Relaxed structures: amorphous SiO2/HfO2 with an oxide layer of 75% Bi and 25% Ge

Each slab has the added oxide between SiO2 below and HfO2 above. Learned potentials melted, quenched and relaxed it. DFT then relaxed only its middle, for up to 12 steps.

A slab (Bi6Ge2Hf24O109Si24), relaxed in r2SCAN:
165
Lattice="10.5 0 0 0 10.5 0 0 0 30" pbc="T T F"
O 3.967 4.629 5.346
O 3.258 1.998 5.582
O 1.226 3.705 5.638
O 4.621 7.228 5.679
Si 2.859 3.557 5.941
O 6.643 5.344 6.009
Si 5.016 5.669 6.093
O 6.356 9.007 6.344
O 9.648 1.973 6.41
O 9.304 4.615 6.389
O 8.404 7.239 6.447
O 3.869 9.921 6.398
Si 10.417 3.417 6.62
Si 4.815 8.59 6.613
O 8.76 9.915 6.571
Si 3.644 0.997 6.828
Si 8.084 5.656 6.774
Si 7.81 8.662 6.976
Si 8.967 0.831 7.358
O 5.014 1.647 7.417
O 2.965 3.715 7.553
O 4.716 5.544 7.671
O 7.546 1.38 7.917
O 2.458 1.23 7.97
O 0.539 3.223 8.139
O 4.599 8.04 8.143
O 2.336 6.853 8.327
O 8.011 5.58 8.403
Si 2.073 2.758 8.505
Si 6.07 1.26 8.564
Si 3.93 6.607 8.569
O 7.625 8.585 8.609
O 9.85 0.458 8.653
O 5.637 10.237 8.932
O 10.43 6.488 9.127
O 0.984 8.976 9.218
Si 1.215 7.375 9.417
Si 6.276 8.893 9.401
O 6 2.336 9.708
Si 9.042 5.753 9.66
O 2.698 3.16 9.911
Si 0.1 10.202 9.921
O 4.367 6.564 10.102
O 9.388 4.398 10.456
O 1.117 0.763 10.643
O 8.059 6.569 10.633
O 1.603 6.886 10.883
O 6.255 8.439 10.88
O 9.625 9.611 11.116
Si 6.159 2.199 11.334
Si 3.233 3.381 11.428
O 6.447 0.7 11.743
O 9.822 2.193 11.735
O 4.589 2.571 11.75
O 7.322 3.269 11.71
Si 4.297 6.344 11.737
Si 7.133 7.276 11.721
Si 8.925 3.545 11.791
O 3.61 4.894 11.814
Si 0.829 1.669 12.004
O 1.928 2.869 12.219
O 5.854 6.418 12.254
Si 1.692 7.112 12.493
O 3.349 7.432 12.513
O 8.203 7.96 12.677
Si 9.532 8.96 12.677
O 0.535 8.231 12.795
O 9.3 4.293 13.149
O 1.027 0.802 13.324
Bi 4.908 0.308 13.392
O 1.471 5.884 13.462
O 9.287 9.76 14.03
O 5.747 2.029 14.163
O 7.183 4.929 14.765
O 6.07 9.715 14.762
O 3.118 0.542 14.903
Si 1.621 1.161 14.851
Ge 8.811 4.297 14.874
O 3.797 4.523 14.863
O 1.526 2.75 15.137
Hf 5.595 3.734 15.104
Hf 1.782 4.706 15.063
O 10.215 5.005 15.633
O 8.558 2.816 15.838
Bi 0.582 8.836 15.799
O 0.624 0.399 15.874
Bi 7.803 10.371 15.86
O 4.55 7.273 16.256
Bi 4.373 9.436 16.575
O 2.179 5.594 16.827
O 5.701 3.225 16.917
O 9.306 8.911 16.958
Ge 3.72 6.222 17.34
O 2.114 8.97 17.275
O 6.436 9.495 17.401
Bi 9.114 3.375 17.9
O 4.401 4.967 18.44
O 7.498 4.686 18.624
O 7.545 2.064 18.684
Bi 2.379 3.315 18.735
O 0.578 2.093 18.766
O 3.638 7.235 18.81
O 4.18 2.1 18.884
Hf 5.877 3.46 18.887
O 0.596 7.253 18.884
O 4.215 9.682 18.944
O 7.587 7.346 18.957
Hf 9.378 8.423 18.966
Hf 2.197 8.747 19.287
Hf 6.184 8.876 19.361
O 0.288 9.777 19.479
O 8.049 9.828 19.607
O 2.296 4.958 20.248
O 9.506 4.905 20.264
Hf 7.686 5.872 20.323
Hf 4.14 0.802 20.418
Hf 0.687 1.015 20.422
Hf 4.124 6.046 20.43
Hf 7.556 1.079 20.457
O 5.821 4.912 20.524
Hf 0.577 6.068 20.504
O 2.41 10.275 20.616
O 5.894 10.297 20.737
O 2.369 2.26 20.823
O 5.895 2.291 20.819
O 5.675 7.485 20.814
O 9.36 1.861 20.928
O 9.363 7.433 20.89
O 2.335 7.46 20.946
O 0.595 1.041 22.545
O 4.1 1.042 22.55
O 7.597 1.044 22.548
O 0.598 6.291 22.545
O 4.099 6.292 22.548
O 7.593 6.292 22.55
O 0.599 3.567 22.74
O 4.101 3.569 22.741
O 7.594 3.57 22.742
O 0.598 8.819 22.74
O 4.1 8.818 22.741
O 7.596 8.82 22.74
Hf 2.35 2.453 23.028
Hf 5.847 2.452 23.032
Hf 9.347 2.453 23.03
Hf 2.348 7.704 23.027
Hf 5.848 7.702 23.031
Hf 9.347 7.704 23.029
Hf 0.599 5.039 24.129
Hf 4.1 5.038 24.132
Hf 7.597 5.038 24.134
Hf 0.599 10.291 24.13
Hf 4.1 10.288 24.132
Hf 7.598 10.289 24.132
O 2.344 1.084 24.502
O 5.852 1.083 24.508
O 9.35 1.083 24.505
O 2.345 6.333 24.498
O 5.848 6.331 24.506
O 9.35 6.33 24.5
O 2.351 3.891 24.555
O 5.846 3.888 24.563
O 9.347 3.889 24.556
O 2.35 9.143 24.553
O 5.849 9.14 24.559
O 9.347 9.141 24.555

A slab (Bi6Ge2Hf24O109Si24), relaxed in r2SCAN:
165
Lattice="10.5 0 0 0 10.5 0 0 0 30" pbc="T T F"
O 2.502 4.258 5.305
O 5.231 5.897 5.527
O 10.445 3.09 5.724
Si 3.899 4.96 5.955
O 7.493 2.953 6.149
O 7.966 6.501 6.184
Si 1.437 3.488 6.318
O 4.702 3.563 6.282
Si 9.06 3.06 6.664
Si 6.396 6.218 6.671
O 0.376 6.528 6.697
O 3.147 6.063 6.928
O 2.119 2.193 6.982
Si 6.14 3.351 7.032
Si 9.309 6.097 7.067
O 9.16 4.525 7.309
O 5.918 7.503 7.527
O 6.425 4.864 7.609
Si 1.668 5.991 7.618
O 9.197 1.808 7.697
O 1.319 4.409 7.678
O 5.834 2.175 8.101
O 3.481 0.656 8.347
O 5.696 10.062 8.266
Si 2.323 1.757 8.535
O 9.209 6.753 8.515
Si 6.169 8.598 8.687
Si 5.029 0.92 8.766
O 7.749 8.847 8.878
O 0.892 1.212 9.056
O 1.892 6.64 9.097
Si 9.854 1.72 9.18
O 2.914 2.828 9.638
Si 8.838 7.877 9.564
O 9.738 3.205 9.749
O 10.151 8.753 9.866
O 5.385 8.097 9.965
O 9.301 0.676 10.263
O 4.901 1.346 10.381
Si 1.651 6.156 10.644
O 0.333 5.264 10.847
Si 3.896 2.542 10.939
O 8.243 7.352 10.995
Si 10.105 9.947 10.962
Si 10.098 3.859 11.168
O 2.813 5.276 11.319
O 4.82 3.821 11.408
O 1.537 7.501 11.507
Si 5.092 8.134 11.532
O 1.152 10.071 11.479
O 3.749 9.041 11.712
O 8.69 4.237 11.84
O 0.429 2.75 12.026
O 4.906 6.606 11.967
Si 4.215 5.161 12.126
Si 2.147 8.887 12.052
O 9.046 9.571 12.145
O 2.959 2.217 12.247
Si 8.017 8.309 12.302
O 6.406 8.751 12.315
Si 1.564 2.303 13.128
Si 8.11 4.47 13.308
O 6.839 5.456 13.481
O 2.07 8.767 13.635
O 4.027 4.941 13.718
O 8.433 7.719 13.72
O 1.386 0.95 14.005
O 7.76 2.986 13.952
O 1.359 3.524 14.243
O 9.136 5.168 14.37
O 3.937 1.064 14.93
Bi 0.799 6.727 14.893
Bi 5.767 10.489 14.886
Hf 7.521 6.472 15.11
Si 4.045 5.498 15.233
Hf 2.37 10.056 15.161
O 4.223 9.011 15.371
O 2.806 6.45 15.547
Ge 8.018 3.126 15.678
Si 0.757 3.448 15.772
O 5.357 6.381 15.802
O 6.951 8.409 15.799
Bi 9.22 9.258 15.776
O 0.848 8.758 15.871
O 9.732 2.862 16.049
O 7.105 1.775 16.316
O 4.295 4.257 16.282
O 7.343 4.669 16.295
O 9.267 7.121 16.296
O 0.724 4.99 16.355
O 1.752 2.547 16.644
Bi 3.732 2.044 16.92
Hf 5.26 8.235 17.018
O 5.747 10.245 17.105
O 2.567 0.036 17.215
O 9.106 10.413 17.615
Hf 5.581 5.08 17.77
Bi 9.646 5.279 17.971
O 6.383 6.909 18.144
Bi 7.077 0.823 18.331
O 6.864 3.877 18.705
O 3.949 5.9 18.741
O 4.047 8.48 18.726
O 3.739 3.417 18.87
O 0.753 6.331 18.882
O 0.53 3.697 18.967
O 0.634 9.122 19.102
Hf 2.737 10.037 19.136
Hf 2.259 4.824 19.338
O 7.725 9.271 19.255
Ge 9.488 9.792 19.329
O 4.445 0.695 19.438
O 8.548 6.009 19.972
O 9.586 0.874 20.052
O 2.012 1.134 20.163
Hf 4.215 7.21 20.419
Hf 7.386 7.615 20.418
Hf 0.345 2.35 20.469
Hf 3.928 2.263 20.5
Hf 7.341 4.387 20.53
Hf 0.787 7.56 20.486
O 5.984 6.02 20.647
O 2.384 6.196 20.791
O 9.393 8.521 20.897
O 2.437 8.709 20.872
O 5.652 3.3 21.026
O 2.22 3.524 20.98
O 9.164 3.511 21.001
O 5.668 8.565 20.991
O 0.493 2.179 22.623
O 3.99 2.179 22.624
O 7.492 2.181 22.623
O 0.494 7.429 22.625
O 3.991 7.429 22.627
O 7.495 7.43 22.626
O 0.498 4.706 22.82
O 3.997 4.705 22.82
O 7.498 4.708 22.817
O 0.497 9.955 22.819
O 3.996 9.955 22.82
O 7.497 9.956 22.817
Hf 2.247 3.591 23.11
Hf 5.747 3.592 23.107
Hf 9.247 3.593 23.107
Hf 2.246 8.841 23.111
Hf 5.746 8.843 23.109
Hf 9.246 8.842 23.11
Hf 0.497 0.928 24.207
Hf 3.997 0.928 24.208
Hf 7.497 0.928 24.206
Hf 0.499 6.177 24.21
Hf 3.999 6.176 24.21
Hf 7.498 6.177 24.209
O 2.243 2.221 24.582
O 5.744 2.222 24.579
O 9.244 2.222 24.579
O 2.249 5.029 24.635
O 5.749 5.03 24.633
O 9.248 5.031 24.633
O 2.244 7.471 24.585
O 5.744 7.472 24.581
O 9.246 7.472 24.583
O 2.247 10.28 24.634
O 5.748 10.281 24.633
O 9.247 10.28 24.633

A slab (Bi6Ge2Hf24O109Si24), relaxed in r2SCAN:
165
Lattice="10.5 0 0 0 10.5 0 0 0 29" pbc="T T F"
O 4.016 4.548 5.021
O 1.372 5.433 5.141
O 9.2 5.596 5.093
O 5.059 8.904 5.102
O 6.581 5.103 5.227
O 3.246 7.139 5.201
O 7.426 7.683 5.267
O 7.062 10.428 5.339
O 5.934 2.507 5.385
O 8.515 2.015 5.488
O 2.529 9.743 5.48
Si 2.9 5.617 5.609
O 0.161 3.307 5.661
Si 5.436 4.038 5.693
Si 7.759 6.128 5.676
O 0.315 0.647 5.791
Si 0.003 4.905 5.814
Si 3.629 8.592 5.773
Si 6.535 8.962 5.768
Si 7.073 1.446 5.919
Si 9.963 1.967 6.191
Si 1.467 10.311 6.564
O 2.956 5.472 7.234
O 5.168 4.098 7.308
O 7.894 6.068 7.287
O 0.84 8.974 7.283
O 10.377 5.223 7.413
O 3.792 8.636 7.409
O 6.391 8.9 7.407
O 7.075 1.338 7.537
O 2.117 0.875 7.638
O 9.82 1.981 7.811
O 5.305 6.587 7.768
Si 4.356 5.309 8.032
O 4.625 1.343 8.117
Si 5.158 8.145 8.15
Si 9.157 5.873 8.266
Si 3.203 1.104 8.839
Si 6.106 1.548 8.803
O 9.755 7.34 8.795
Si 0.331 8.584 8.762
Si 10.024 1.171 9.214
O 10.201 10.034 9.244
O 8.539 4.92 9.431
O 6.46 3.013 9.468
O 1.689 8.144 9.55
O 4.009 5.179 9.594
O 4.585 8.245 9.68
O 3.082 10.348 9.843
O 3.264 2.37 9.87
O 6.183 0.394 9.957
O 0.729 1.877 10.048
O 8.7 1.494 10.066
Si 3.078 8.769 10.149
Si 7.343 4.16 10.234
O 6.282 5.229 10.842
Si 4.67 5.153 11.074
Si 3.636 2.339 11.453
O 8.031 3.485 11.546
Si 6.05 0.314 11.596
Si 8.549 1.948 11.625
Si 0.833 2.435 11.587
O 0.803 4.044 11.681
O 2.913 8.516 11.734
O 4.197 3.803 11.831
O 4.783 1.311 11.922
O 4.248 6.335 12.063
O 7.442 0.951 12.201
O 2.253 1.933 12.218
O 10.01 1.81 12.319
O 5.855 9.454 12.386
Si 3.071 7.229 12.742
O 1.708 6.386 12.881
Ge 0.603 5.043 13.143
O 9.483 5.705 13.1
Bi 8.2 9.028 13.647
Bi 7.866 4.865 14.142
Bi 3.953 9.976 14.091
O 8.172 2.768 14.225
O 3.499 7.881 14.153
O 0.884 4.14 14.576
O 9.725 10.326 14.564
O 7.275 0.048 14.738
Ge 8.665 1.314 15.105
O 7.916 7.92 15.392
O 2.422 0.112 15.598
O 10.246 1.847 15.835
O 8.822 5.217 15.93
O 5.014 9.796 15.858
O 0.485 8.335 16.216
Hf 0.601 10.385 16.191
O 3.935 2.137 16.436
Hf 0.055 3.865 16.468
Bi 4.561 4.027 16.476
O 7.922 1.242 16.73
O 0.597 5.814 16.816
Bi 2.37 7.09 16.834
Hf 9.415 7.136 16.769
Hf 6.905 9.711 16.77
Hf 4.004 0.404 17.358
O 1.365 2.967 17.631
O 8.713 9.079 17.615
O 3.196 4.936 17.74
O 2.954 9.115 17.666
O 6.046 8.201 17.791
O 5.968 3.616 18.014
O 5.919 0.548 18.061
O 9.079 3.611 18.102
O 0.421 0.078 18.182
Hf 7.548 2.19 18.452
O 9.403 6.634 18.664
O 2.04 7.104 18.991
O 2.904 0.717 19.086
Bi 1.069 1.833 19.297
O 8.648 0.986 19.484
Hf 9.222 9.626 19.535
Hf 5.897 7.742 19.649
Hf 2.378 9.179 19.569
Hf 9.099 5 19.672
Hf 2.541 5.241 19.695
O 7.116 6.047 19.7
O 4.492 6.195 19.732
Hf 5.704 4.595 19.822
O 0.598 4.403 20.04
O 7.518 3.527 20.197
O 3.887 3.726 20.237
O 4.166 8.768 20.268
O 7.557 8.777 20.256
O 0.482 8.966 20.282
O 2.292 4.938 21.891
O 5.794 4.94 21.89
O 9.292 4.938 21.89
O 2.291 10.191 21.903
O 5.794 10.19 21.9
O 9.29 10.19 21.905
O 2.292 2.41 22.09
O 5.789 2.411 22.091
O 9.29 2.411 22.091
O 2.292 7.664 22.095
O 5.79 7.663 22.094
O 9.292 7.663 22.095
Hf 0.542 3.525 22.372
Hf 4.041 3.524 22.374
Hf 7.54 3.525 22.373
Hf 0.542 8.778 22.387
Hf 4.042 8.776 22.385
Hf 7.541 8.777 22.386
Hf 2.291 0.941 23.485
Hf 5.791 0.939 23.484
Hf 9.29 0.943 23.486
Hf 2.291 6.186 23.477
Hf 5.79 6.186 23.477
Hf 9.291 6.185 23.477
O 0.541 4.89 23.847
O 4.042 4.89 23.847
O 7.544 4.891 23.847
O 0.541 2.086 23.902
O 4.039 2.084 23.905
O 7.539 2.086 23.903
O 0.541 7.33 23.906
O 4.04 7.33 23.907
O 7.539 7.331 23.906
O 0.542 10.145 23.862
O 4.045 10.142 23.859
O 7.539 10.144 23.861

A slab (Bi6Ge2Hf24O109Si24), relaxed in r2SCAN:
165
Lattice="10.5 0 0 0 10.5 0 0 0 30" pbc="T T F"
O 4.233 2.712 5.43
O 6.726 3.791 5.36
O 1.91 1.123 5.819
O 9.252 4.657 5.856
Si 5.255 3.833 6.045
O 4.84 5.424 6.024
O 0.233 6.815 6.173
O 0.331 9.541 6.195
Si 3.357 1.663 6.346
Si 7.985 3.82 6.388
O 4.16 0.255 6.574
O 8.543 8.26 6.649
O 8.288 2.269 6.707
Si 10.364 5.351 6.812
Si 10.164 8.204 6.808
Si 1.011 0.326 6.921
O 1.026 4.237 6.955
O 6.202 9.382 7.048
O 4.175 7.852 7.18
Si 4.406 6.244 7.39
Si 4.647 9.438 7.427
O 10.489 1.35 7.626
O 2.946 2.609 7.627
O 5.408 3.419 7.642
Si 7.622 9.087 7.702
O 7.623 4.59 7.778
O 3.037 5.492 7.78
Si 8.918 1.454 7.945
Si 2.288 4.052 7.956
O 8.337 10.475 8.038
O 1.908 10.267 8.145
O 9.9 5.67 8.344
O 10.433 8.205 8.422
Si 6.268 4.406 8.631
O 5.475 5.844 8.598
O 4.267 9.809 8.968
O 7.386 8.302 9.087
O 8.599 2.178 9.342
Si 10.288 6.881 9.35
O 1.875 4.046 9.547
Si 2.818 10.245 9.466
O 2.996 1.188 10.137
O 6.198 3.971 10.122
O 8.998 6.83 10.347
O 1.071 6.928 10.352
Si 7.636 7.672 10.548
O 2.423 9.11 10.499
Si 9.142 2.114 10.908
O 0.167 2.639 10.944
Si 1.462 3.615 11.062
O 6.457 6.85 11.266
Si 1.337 8.246 11.308
O 10.483 9.109 11.323
Si 3.632 1.62 11.574
O 5.261 1.851 11.569
O 7.893 8.869 11.623
O 9.086 0.692 11.657
Ge 6.38 3.182 11.659
O 2.798 3.012 11.807
O 8.085 2.99 11.771
Bi 4.669 5.883 11.769
O 1.063 4.845 12.056
Si 9.221 9.663 12.151
O 3.388 0.442 12.6
O 5.769 4.391 12.714
O 1.927 8.03 12.787
O 9.475 6.125 13.141
Si 0.12 5.015 13.376
O 10.088 3.525 13.73
O 9.271 9.34 13.727
O 4.42 6.512 13.756
Bi 3.197 9.359 13.927
Bi 8.157 7.432 14.105
O 0.954 5.492 14.729
O 7.626 2.72 14.877
O 2.164 0.399 14.998
Si 4.88 5.652 15.063
O 4.507 4.073 15.174
O 6.5 5.792 15.22
Bi 9.59 2.385 15.342
Bi 5.856 2.633 15.928
O 9.015 6.517 16.063
Ge 0.071 5.675 16.222
O 4.215 6.373 16.409
O 6.857 8.09 16.413
O 2.657 8.927 16.46
Si 2.157 10.497 16.571
O 10.067 4.076 16.871
Hf 7.142 6.041 17.123
O 0.692 0.227 17.197
O 1.043 6.74 17.215
O 8.332 10.327 17.214
O 6.571 4.059 17.268
O 3.329 0.722 17.497
Si 7.34 9.113 17.534
Hf 2.934 7.306 17.579
O 6.069 9.495 18.538
Hf 9.749 0.416 18.602
O 8.448 2.116 18.635
O 8.507 5.58 18.718
O 8.107 8.187 18.662
Bi 4.671 4.17 18.847
O 5.984 6.004 18.809
O 0.459 2.138 18.934
O 5.542 1.875 18.995
Hf 4.438 0.146 19.06
Hf 9.64 3.746 19.113
O 3.183 8.777 19.111
O 0.152 9.025 19.139
O 0.397 5.407 19.212
O 3.159 6.03 19.194
Hf 9.836 7.171 19.367
O 8.29 0.138 20.21
Hf 7.144 1.913 20.253
O 2.946 3.584 20.253
O 2.993 0.471 20.42
Hf 1.708 9.221 20.438
Hf 1.697 2.039 20.503
Hf 1.868 5.318 20.497
Hf 7.138 5.63 20.458
Hf 7.083 8.947 20.478
O 8.224 3.75 20.555
O 5.738 4 20.756
O 5.785 0.118 20.9
O 0.506 0.33 20.926
O 8.557 7.219 20.874
O 0.914 7.288 20.867
O 0.457 3.709 20.974
O 5.922 7.336 20.989
O 1.731 2.041 22.576
O 6.981 2.044 22.575
O 1.729 5.531 22.577
O 6.98 5.534 22.577
O 1.727 9.032 22.573
O 6.977 9.037 22.572
O 4.454 2.034 22.776
O 9.702 2.035 22.77
O 4.451 5.532 22.777
O 9.701 5.534 22.773
O 4.449 9.03 22.77
O 9.7 9.035 22.764
Hf 0.315 0.285 23.056
Hf 5.563 0.282 23.057
Hf 0.318 3.785 23.06
Hf 5.568 3.784 23.064
Hf 0.314 7.284 23.056
Hf 5.563 7.282 23.059
Hf 2.979 2.031 24.163
Hf 8.229 2.033 24.16
Hf 2.978 5.529 24.165
Hf 8.229 5.534 24.162
Hf 2.976 9.028 24.16
Hf 8.228 9.034 24.156
O 1.681 0.285 24.53
O 6.932 0.287 24.529
O 1.684 3.784 24.538
O 6.935 3.787 24.539
O 1.681 7.281 24.532
O 6.933 7.288 24.531
O 4.121 0.276 24.583
O 9.373 0.282 24.581
O 4.127 3.78 24.589
O 9.377 3.782 24.583
O 4.122 7.281 24.587
O 9.374 7.287 24.582

A slab (Bi6Ge2Hf24O109Si24), relaxed in r2SCAN:
165
Lattice="10.5 0 0 0 10.5 0 0 0 30" pbc="T T F"
O 2.177 1.953 5.202
O 4.917 3.121 5.464
O 10.025 1.533 5.62
O 7.594 2.522 5.717
O 1.139 9.95 5.722
O 7.888 10.375 5.849
Si 1.027 1.058 5.981
Si 3.613 2.255 5.975
O 4.228 0.771 6.149
O 7.317 7.693 6.247
Si 8.544 1.323 6.265
Si 6.32 3.353 6.301
O 6.665 4.953 6.309
O 0.892 7.412 6.461
O 9.104 5.886 6.582
O 3.289 8.769 6.6
O 0.946 4.78 6.803
Si 1.653 8.799 6.769
Si 7.343 9.203 6.849
Si 7.544 6.204 6.889
Si 0.102 6.146 7.111
Si 4.272 9.977 7.119
O 5.803 9.532 7.241
O 3.107 3.1 7.275
O 1.308 1.248 7.586
O 6.145 2.661 7.78
Si 2.081 4.221 7.811
O 8.712 1.345 7.91
O 8.376 9.32 8.13
O 3.034 5.487 8.166
O 1.35 9.315 8.311
O 3.615 0.023 8.504
O 7.179 6.339 8.468
Si 2.012 0.276 8.697
O 10.498 6.438 8.691
Si 8.544 0.18 9.034
O 1.436 3.699 9.201
Si 5.7 3.122 9.285
O 4.31 3.868 9.436
Si 3.816 5.386 9.552
O 5.003 6.406 9.702
Si 6.528 5.869 9.848
O 6.739 4.235 9.891
O 7.23 0.214 9.982
O 1.871 0.895 10.149
O 5.332 1.829 10.144
O 9.727 10.49 10.152
Si 0.129 6.64 10.29
Si 1.625 4.313 10.687
O 1.411 7.532 10.679
O 2.84 5.366 10.822
Si 6.148 0.788 11.025
O 0.268 5.13 10.982
O 9.337 7.246 11.022
O 6.932 6.567 11.214
Si 1.818 1.54 11.615
O 1.963 3.14 11.718
O 5.185 10.202 11.738
Si 10.053 10.427 11.767
O 0.305 1.334 12.132
Si 8.254 6.727 12.126
O 6.84 1.703 12.18
Ge 1.613 7.917 12.417
O 0.464 9.277 12.383
O 2.941 0.89 12.527
O 3.184 8.716 12.609
O 8.743 0.017 12.706
O 8.515 5.238 12.707
Si 3.923 10.129 12.782
Si 7.831 1.206 13.345
O 8.052 7.784 13.302
O 1.345 6.639 13.51
Bi 10.002 4.136 13.56
O 8.587 2.444 14.025
O 4.392 10.43 14.309
O 7.025 0.221 14.38
Bi 6.537 4.507 15.045
Hf 8.105 8.693 15.068
Si 5.677 10.323 15.262
O 9.443 4.866 15.397
O 5.064 6.052 15.404
O 6.016 8.732 15.448
O 5.429 2.817 15.459
O 10.06 8.114 15.49
Bi 2.726 6.181 15.937
O 7.756 7.077 16.278
O 2.215 8.222 16.286
O 0.766 0.176 16.529
O 8.39 10.069 16.543
O 5.734 0.486 16.69
Hf 9.714 6.372 16.652
Ge 0.696 8.966 16.661
Bi 9.49 1.553 16.812
Bi 2.379 2.512 16.762
Hf 5.755 7.209 16.933
O 6.872 4.372 17.161
O 3.759 4.051 17.314
O 0.961 5.44 17.285
Hf 5.66 2.491 17.446
O 7.574 1.947 17.731
O 3.831 6.684 17.733
O 3.767 1.581 17.913
O 10.383 8.1 18.033
O 0.797 2.628 18.198
O 5.965 8.783 18.192
Hf 7.297 10.438 18.355
O 9.142 5.809 18.455
O 9.418 0.551 18.724
O 6.096 6.26 18.736
O 2.239 10.129 19.017
Hf 4.166 5.024 19.067
Hf 0.43 4.604 19.154
Hf 7.548 4.72 19.171
O 5.837 0.942 19.262
O 5.705 3.641 19.379
Hf 3.926 0.641 19.743
Hf 0.638 0.683 19.741
O 9.233 3.556 19.667
O 2.352 4.596 19.686
Bi 2.406 8.137 19.931
O 7.769 9.098 19.922
Hf 9.472 7.933 20.048
Hf 5.981 7.913 20.081
O 2.301 1.848 20.253
O 0.355 6.396 20.389
O 4.313 9.207 20.352
O 4.264 6.59 20.459
O 7.725 6.578 20.469
O 0.334 9.287 20.524
O 7.499 4.23 21.279
O 0.579 4.028 21.406
O 4.148 4.128 21.382
O 0.17 1.48 21.54
O 4.345 1.571 21.582
O 7.574 1.784 21.672
Hf 9.244 3.109 21.827
Hf 2.399 3.194 21.757
Hf 5.878 3.085 21.854
O 2.329 7.569 22.216
O 5.83 7.568 22.21
O 9.343 7.565 22.214
Hf 0.6 6.031 22.414
Hf 4.1 6.035 22.413
Hf 7.605 6.032 22.412
O 2.349 5.046 22.911
O 5.85 5.049 22.909
O 9.349 5.042 22.92
O 2.333 10.139 22.892
O 5.839 10.141 22.88
O 9.334 10.136 22.895
Hf 0.579 0.738 23.439
Hf 4.081 0.741 23.429
Hf 7.582 0.74 23.441
O 2.339 2.076 23.595
O 5.838 2.076 23.597
O 9.34 2.072 23.613
Hf 2.336 8.472 24.021
Hf 5.837 8.476 24.016
Hf 9.339 8.468 24.022
O 0.59 7.217 24.159
O 4.09 7.221 24.153
O 7.59 7.223 24.15
O 0.586 9.658 24.741
O 4.092 9.662 24.732
O 7.579 9.661 24.741
